Relaxed structures: R-3m Sb(0001) on P21/c Bi2O3(010)

5 cells of Sb(0001) on 2 of Bi2O3(010), with [10-10] along [001]; the film is strained by +3.5% and −4.0% in the plane and +0.4% along its normal. The learned potential PET-MAD placed the film on the substrate, for up to three pairs of terminations. DFT then relaxed up to 6 Å on each side of the interface, with the rest of the substrate held and the rest of the film rigid, and the same atoms of each slab alone.

The interface (Bi40O60Sb40), relaxed in r2SCAN+rVV10:
140
Lattice="2.8711 6.8692 0 -8.8677 6.8692 0 0 0 48" pbc="T T F"
O -5.339 4.808 6.735
O 0.53 4.808 6.735
Bi -3.506 5.796 6.798
Bi 2.363 5.796 6.798
O -2.486 4.24 7.792
O -5.484 11.11 7.792
Bi -5.437 8.687 7.928
Bi 0.433 8.687 7.928
O -7.369 6.897 8.075
O -1.5 6.897 8.075
O -4.286 6.756 8.544
O 1.583 6.756 8.544
Bi -0.533 4.848 8.565
Bi -3.532 11.717 8.565
O -0.558 2.51 8.683
O -3.557 9.379 8.683
Bi -8.352 7.727 9.746
Bi -2.483 7.727 9.746
O -6.361 8.892 9.802
O -0.492 8.892 9.802
Bi -3.908 4.389 10.849
O -2.007 5.469 10.754
Bi -6.907 11.258 10.849
O -5.005 12.339 10.754
O -4.909 6.01 11.952
O 0.961 6.01 11.952
Bi -5.054 8.404 11.966
Bi 0.815 8.404 11.966
O 0.051 3.356 12.079
O -2.947 10.225 12.079
O -3.049 3.513 12.594
O -6.048 10.383 12.594
Bi -6.812 5.334 12.707
Bi -0.943 5.334 12.707
O -6.958 7.728 12.721
O -1.088 7.728 12.721
Bi 0.916 2.506 13.844
Bi -2.083 9.376 13.844
O -1.03 1.423 13.957
O -4.029 8.292 13.957
O -5.464 4.857 14.745
O 0.405 4.857 14.745
Bi -3.518 5.941 14.858
Bi 2.351 5.941 14.858
Bi -2.378 1.9 15.995
O -2.524 4.293 15.98
Bi -5.376 8.769 15.995
O -5.522 11.163 15.98
O -7.483 6.948 16.108
O -1.614 6.948 16.108
O -4.383 6.79 16.623
O 1.487 6.79 16.623
Bi -0.62 4.97 16.735
Bi -3.618 11.839 16.735
O -0.475 2.576 16.75
O -3.473 9.445 16.75
Bi -8.348 7.798 17.873
Bi -2.479 7.798 17.873
O -6.402 8.881 17.986
O -0.532 8.881 17.986
O -1.968 5.447 18.774
O -4.966 12.316 18.774
Bi -3.914 4.363 18.887
Bi -6.912 11.232 18.887
O -4.909 6.01 20.009
O 0.961 6.01 20.009
Bi -5.054 8.404 20.024
Bi 0.815 8.404 20.024
O 0.051 3.356 20.137
O -2.947 10.225 20.137
O -3.049 3.513 20.651
Bi -6.816 5.332 20.741
Bi -0.942 5.329 20.746
O -6.048 10.383 20.651
O -6.954 7.722 20.752
O -1.1 7.729 20.767
O -0.963 1.368 21.935
Bi 0.916 2.468 21.889
Bi -2.118 9.356 21.894
O -4.093 8.346 22.038
O -5.464 4.807 22.909
O 0.42 4.843 22.891
Bi 2.396 5.931 22.929
Bi -3.496 5.966 22.929
Bi -2.441 2.041 23.995
O -2.422 4.341 23.964
O -7.528 6.943 24.142
O -1.639 6.927 24.091
Bi -5.404 8.782 24.142
O -5.455 11.191 24.067
O -4.445 6.808 24.608
O 1.431 6.83 24.603
O -0.446 2.605 24.687
Bi -6.419 5.001 24.803
Bi -0.54 5.016 24.765
O -3.47 9.469 24.818
Bi 0.312 0.952 25.831
O -0.586 9.02 25.837
Bi -2.387 7.929 25.871
O -6.388 8.569 26.189
Sb -5.177 8.44 27.9
Sb -4.059 4.296 28.21
Sb -5.431 12.405 28.348
Sb -0.118 3.009 28.458
Sb -0.533 6.972 28.469
Sb -5.776 6.133 29.649
Sb -2.198 8.942 29.716
Sb -6.458 10.14 29.841
Sb 1.958 7.477 29.922
Sb -1.723 4.82 29.981
Sb -2.833 2.443 32.049
Sb -3.983 10.718 32.142
Sb 0.742 5.189 32.151
Sb -3.378 6.599 32.15
Sb -7.498 7.957 32.157
Sb -0.256 2.935 33.641
Sb -4.377 4.309 33.641
Sb -0.881 7.057 33.641
Sb -5.003 8.431 33.641
Sb -5.628 12.552 33.641
Sb -1.808 4.752 35.913
Sb -5.929 6.126 35.913
Sb 1.688 7.5 35.913
Sb -2.433 8.873 35.913
Sb -6.554 10.247 35.913
Sb -2.822 2.481 37.408
Sb 0.675 5.228 37.408
Sb -3.447 6.602 37.408
Sb -7.568 7.976 37.408
Sb -4.072 10.724 37.408
Sb -0.393 2.948 39.758
Sb -4.514 4.322 39.758
Sb -1.018 7.07 39.758
Sb -5.139 8.444 39.758
Sb -5.764 12.565 39.758
Sb -2.02 4.796 41.262
Sb -6.141 6.17 41.262
Sb 1.476 7.544 41.262
Sb -2.645 8.918 41.262
Sb -6.767 10.292 41.262

The strained slab of R-3m Sb(0001) alone (Sb40), relaxed in r2SCAN+rVV10:
40
Lattice="2.8711 6.8692 0 -8.8677 6.8692 0 0 0 26.88" pbc="T T F"
Sb -0.078 2.891 6.95
Sb -4.824 8.388 6.949
Sb -5.451 12.508 6.949
Sb -4.201 4.268 6.951
Sb -0.704 7.013 6.952
Sb -1.702 4.732 8.471
Sb -5.825 6.11 8.471
Sb 1.795 7.482 8.472
Sb -2.326 8.857 8.471
Sb -6.448 10.229 8.471
Sb -2.787 2.45 10.799
Sb 0.709 5.198 10.799
Sb -3.412 6.572 10.798
Sb -7.533 7.946 10.799
Sb -4.037 10.694 10.798
Sb -0.297 2.921 12.304
Sb -4.418 4.295 12.304
Sb -0.922 7.043 12.304
Sb -5.044 8.417 12.304
Sb -5.669 12.538 12.304
Sb -1.849 4.738 14.577
Sb -5.97 6.112 14.577
Sb 1.647 7.486 14.577
Sb -2.474 8.86 14.577
Sb -6.596 10.233 14.577
Sb -2.863 2.467 16.072
Sb 0.633 5.214 16.072
Sb -3.488 6.588 16.072
Sb -7.609 7.962 16.072
Sb -4.113 10.71 16.072
Sb -0.434 2.934 18.422
Sb -4.555 4.308 18.422
Sb -1.059 7.056 18.422
Sb -5.18 8.43 18.422
Sb -5.805 12.551 18.422
Sb -2.061 4.782 19.926
Sb -6.183 6.156 19.926
Sb 1.435 7.53 19.926
Sb -2.686 8.904 19.926
Sb -6.808 10.278 19.926
